Relaxed structures: Fm-3m Rh(111) on Fm-3m Cu(111)

12 cells of Rh(111) on 13 of Cu(111), with [1-21] along [3-41]; the film is strained by −2.1% and −2.1% in the plane and +1.3% along its normal. The learned potential PET-MAD placed the film on the substrate, for up to three pairs of terminations. DFT then relaxed up to 6 Å on each side of the interface, with the rest of the substrate held and the rest of the film rigid, and the same atoms of each slab alone.

The interface (Cu78Rh72), relaxed in r2SCAN+rVV10:
150
Lattice="-2.5239 8.7432 0 -6.3098 -6.5574 0 0 0 38.4" pbc="T T F"
Cu -6.309 -3.648 7.501
Cu -3.785 -3.648 7.501
Cu -7.571 -1.462 7.501
Cu -5.047 -1.462 7.501
Cu -2.523 -1.462 7.501
Cu -6.309 0.724 7.501
Cu -3.785 0.724 7.501
Cu -1.261 0.724 7.501
Cu -7.571 2.909 7.501
Cu -5.047 2.909 7.501
Cu -2.523 2.909 7.501
Cu -3.785 5.095 7.501
Cu -2.523 7.281 7.501
Cu -6.31 -5.106 9.529
Cu -5.048 -2.92 9.529
Cu -6.31 -0.734 9.529
Cu -3.786 -0.734 9.529
Cu -1.262 -0.734 9.529
Cu -7.572 1.452 9.529
Cu -5.048 1.452 9.529
Cu -2.524 1.452 9.529
Cu -6.31 3.638 9.529
Cu -3.786 3.638 9.529
Cu -1.262 3.638 9.529
Cu -5.048 5.823 9.529
Cu -2.524 5.823 9.529
Cu -5.043 -4.369 11.561
Cu -6.305 -2.184 11.561
Cu -3.781 -2.184 11.561
Cu -7.567 0.002 11.561
Cu -5.043 0.002 11.561
Cu -2.519 0.002 11.561
Cu -8.829 2.188 11.561
Cu -6.305 2.188 11.561
Cu -3.781 2.188 11.561
Cu -1.257 2.188 11.561
Cu -5.043 4.374 11.561
Cu -2.519 4.374 11.561
Cu -3.781 6.559 11.561
Cu -6.316 -3.641 13.61
Cu -3.794 -3.629 13.614
Cu -5.07 -1.456 13.611
Cu -7.583 -1.444 13.623
Cu -2.538 -1.441 13.605
Cu -6.31 0.734 13.62
Cu -3.797 0.739 13.595
Cu -1.259 0.735 13.595
Cu -7.559 2.918 13.612
Cu -5.046 2.937 13.607
Cu -2.529 2.935 13.598
Cu -3.792 5.133 13.613
Cu -2.519 7.301 13.62
Cu -6.277 -5.124 15.639
Cu -3.836 -0.715 15.629
Cu -1.277 -0.722 15.641
Cu -5.036 1.505 15.643
Cu -2.515 1.477 15.597
Cu -3.767 3.711 15.64
Cu -5.061 -2.92 15.67
Cu -6.324 -0.717 15.691
Cu -7.548 1.467 15.69
Cu -1.248 3.646 15.657
Cu -6.288 3.673 15.668
Cu -5.072 5.865 15.667
Cu -2.522 5.864 15.695
Cu -2.634 0.017 17.599
Cu -1.186 2.084 17.628
Cu -3.687 2.305 17.617
Cu -5.032 -4.415 17.737
Cu -6.263 -2.185 17.732
Cu -3.863 -2.135 17.725
Cu -5.094 0.162 17.699
Cu -6.289 2.275 17.727
Cu -5.002 4.431 17.733
Cu -2.388 4.375 17.721
Cu -3.854 6.54 17.722
Cu -2.594 8.638 17.706
Cu -7.572 0.021 17.777
Rh -5.95 -5.737 19.946
Rh -5.323 -3.213 19.945
Rh -2.772 -2.516 19.946
Rh -7.242 -1.411 19.943
Rh -6.584 1.111 19.939
Rh -5.979 3.676 19.944
Rh -3.471 4.406 19.948
Rh -2.779 6.986 19.94
Rh -4.668 -0.722 19.951
Rh -2.13 0.053 19.973
Rh -4.092 1.823 19.966
Rh -1.575 2.631 19.967
Rh -6.807 -2.868 22.142
Rh -1.757 -1.411 22.142
Rh -6.173 -0.325 22.135
Rh -3.647 0.401 22.137
Rh -1.126 1.15 22.142
Rh -8.068 1.511 22.138
Rh -5.552 2.23 22.144
Rh -3.036 2.957 22.138
Rh -2.399 5.509 22.137
Rh -4.913 -4.684 22.159
Rh -4.277 -2.148 22.154
Rh -4.922 4.779 22.156
Rh -5.759 -1.778 24.349
Rh -0.708 -0.317 24.347
Rh -7.65 0.044 24.338
Rh -5.126 0.771 24.344
Rh -2.604 1.504 24.348
Rh -1.976 4.053 24.346
Rh -6.391 -4.324 24.355
Rh -3.865 -3.598 24.365
Rh -3.232 -1.047 24.353
Rh -7.02 2.594 24.352
Rh -4.499 3.322 24.355
Rh -3.864 5.875 24.352
Rh -5.988 -5.782 26.575
Rh -5.357 -3.232 26.575
Rh -2.833 -2.503 26.575
Rh -7.25 -1.41 26.575
Rh -4.726 -0.682 26.575
Rh -2.202 0.047 26.575
Rh -6.619 1.14 26.575
Rh -4.095 1.869 26.575
Rh -1.571 2.597 26.575
Rh -5.988 3.69 26.575
Rh -3.464 4.419 26.575
Rh -2.833 6.969 26.575
Rh -4.929 -4.684 28.762
Rh -6.822 -2.863 28.762
Rh -4.298 -2.134 28.762
Rh -1.774 -1.406 28.762
Rh -6.191 -0.313 28.762
Rh -3.667 0.416 28.762
Rh -1.143 1.144 28.762
Rh -8.084 1.509 28.762
Rh -5.56 2.237 28.762
Rh -3.036 2.966 28.762
Rh -4.929 4.787 28.762
Rh -2.405 5.516 28.762
Rh -6.403 -4.321 30.936
Rh -3.879 -3.593 30.936
Rh -5.772 -1.771 30.936
Rh -3.248 -1.042 30.936
Rh -0.724 -0.314 30.936
Rh -7.665 0.05 30.936
Rh -5.141 0.779 30.936
Rh -2.617 1.508 30.936
Rh -7.034 2.601 30.936
Rh -4.51 3.329 30.936
Rh -1.986 4.058 30.936
Rh -3.879 5.879 30.936

The strained slab of Fm-3m Rh(111) alone (Rh72), relaxed in r2SCAN+rVV10:
72
Lattice="-2.5239 8.7432 0 -6.3098 -6.5574 0 0 0 24" pbc="T T F"
Rh -5.961 -5.787 6.528
Rh -5.331 -3.238 6.528
Rh -2.806 -2.509 6.528
Rh -7.223 -1.416 6.527
Rh -4.699 -0.687 6.529
Rh -2.176 0.042 6.528
Rh -6.593 1.135 6.529
Rh -4.069 1.863 6.527
Rh -1.546 2.591 6.528
Rh -5.961 3.684 6.528
Rh -3.437 4.413 6.53
Rh -2.806 6.963 6.528
Rh -4.912 -4.694 8.701
Rh -6.805 -2.871 8.701
Rh -4.281 -2.144 8.702
Rh -1.757 -1.415 8.701
Rh -6.174 -0.322 8.702
Rh -3.65 0.407 8.702
Rh -1.126 1.136 8.701
Rh -8.067 1.5 8.702
Rh -5.543 2.228 8.701
Rh -3.019 2.957 8.701
Rh -4.912 4.778 8.701
Rh -2.388 5.507 8.702
Rh -6.385 -4.327 10.89
Rh -3.861 -3.598 10.89
Rh -5.754 -1.777 10.89
Rh -3.23 -1.048 10.89
Rh -0.706 -0.32 10.89
Rh -7.647 0.044 10.89
Rh -5.123 0.773 10.889
Rh -2.599 1.502 10.89
Rh -7.016 2.594 10.89
Rh -4.492 3.323 10.89
Rh -1.969 4.051 10.89
Rh -3.861 5.873 10.89
Rh -5.966 -5.783 13.112
Rh -5.335 -3.233 13.112
Rh -2.811 -2.504 13.112
Rh -7.228 -1.412 13.112
Rh -4.704 -0.683 13.112
Rh -2.18 0.046 13.112
Rh -6.597 1.139 13.112
Rh -4.073 1.867 13.112
Rh -1.549 2.596 13.112
Rh -5.966 3.689 13.112
Rh -3.442 4.417 13.112
Rh -2.811 6.967 13.112
Rh -4.907 -4.686 15.299
Rh -6.8 -2.864 15.299
Rh -4.276 -2.136 15.299
Rh -1.752 -1.407 15.299
Rh -6.169 -0.314 15.299
Rh -3.645 0.414 15.299
Rh -1.121 1.143 15.299
Rh -8.062 1.507 15.299
Rh -5.538 2.236 15.299
Rh -3.014 2.964 15.299
Rh -4.907 4.786 15.299
Rh -2.383 5.515 15.299
Rh -6.38 -4.323 17.474
Rh -3.857 -3.594 17.474
Rh -5.75 -1.772 17.474
Rh -3.226 -1.044 17.474
Rh -0.702 -0.315 17.474
Rh -7.643 0.049 17.474
Rh -5.119 0.778 17.474
Rh -2.595 1.506 17.474
Rh -7.011 2.599 17.474
Rh -4.487 3.328 17.474
Rh -1.964 4.056 17.474
Rh -3.857 5.878 17.474
